Relaxed structures from a DFT study of the reaction cyclo[C(CHC)CHCHCHCH]* → CHCHCHC(CH)CHC* on Rh(111) precovered with 3.0 I per nm²

They can include metastable forms and reference structures, such as a clean host or a free molecule. Learned potentials proposed many of the starting structures, and made any amorphous part.

A slab (I3Rh64), relaxed in rev-vdW-DF2 with the first 32 atoms held:
67
Lattice="10.7803 0 0 -5.3901 9.336 0 0 0 22.5" pbc="T T F"
Rh 0 1.556 6
Rh 2.695 1.556 6
Rh 5.39 1.556 6
Rh 8.085 1.556 6
Rh -1.347 3.89 6
Rh 1.347 3.89 6
Rh 4.043 3.89 6
Rh 6.738 3.89 6
Rh -2.695 6.224 6
Rh 0 6.224 6
Rh 2.695 6.224 6
Rh 5.39 6.224 6
Rh -4.043 8.558 6
Rh -1.348 8.558 6
Rh 1.348 8.558 6
Rh 4.043 8.558 6
Rh 1.347 0.778 8.2
Rh 4.043 0.778 8.2
Rh 6.738 0.778 8.2
Rh 9.433 0.778 8.2
Rh 0 3.112 8.2
Rh 2.695 3.112 8.2
Rh 5.39 3.112 8.2
Rh 8.085 3.112 8.2
Rh -1.347 5.446 8.2
Rh 1.347 5.446 8.2
Rh 4.043 5.446 8.2
Rh 6.738 5.446 8.2
Rh -2.695 7.78 8.2
Rh 0 7.78 8.2
Rh 2.695 7.78 8.2
Rh 5.39 7.78 8.2
Rh 5.389 0.003 10.357
Rh 8.094 0.009 10.389
Rh 10.775 0.003 10.37
Rh -1.346 2.334 10.381
Rh 1.335 2.336 10.371
Rh 4.035 2.34 10.371
Rh 6.742 2.338 10.365
Rh -0.011 4.662 10.376
Rh 2.691 4.672 10.363
Rh 5.391 4.671 10.377
Rh 8.078 4.667 10.369
Rh -1.355 7 10.355
Rh 1.354 6.998 10.37
Rh 4.035 7.01 10.381
Rh 6.725 7.004 10.389
Rh -2.704 9.334 10.364
Rh 5.361 1.529 12.522
Rh 2.714 1.558 12.512
Rh 1.328 3.89 12.526
Rh 6.707 3.904 12.548
Rh -2.678 6.25 12.528
Rh -0.013 6.238 12.521
Rh -1.339 8.555 12.521
Rh 1.318 8.56 12.525
Rh 8.049 1.525 12.559
Rh 0.021 1.577 12.569
Rh 4.025 3.84 12.552
Rh -1.313 3.929 12.567
Rh 5.416 6.229 12.552
Rh 2.631 6.252 12.565
Rh -4.002 8.544 12.578
Rh 4.013 8.57 12.574
I 0.073 0.01 14.733
I 8.046 3.159 14.706
I 3.97 5.399 14.698
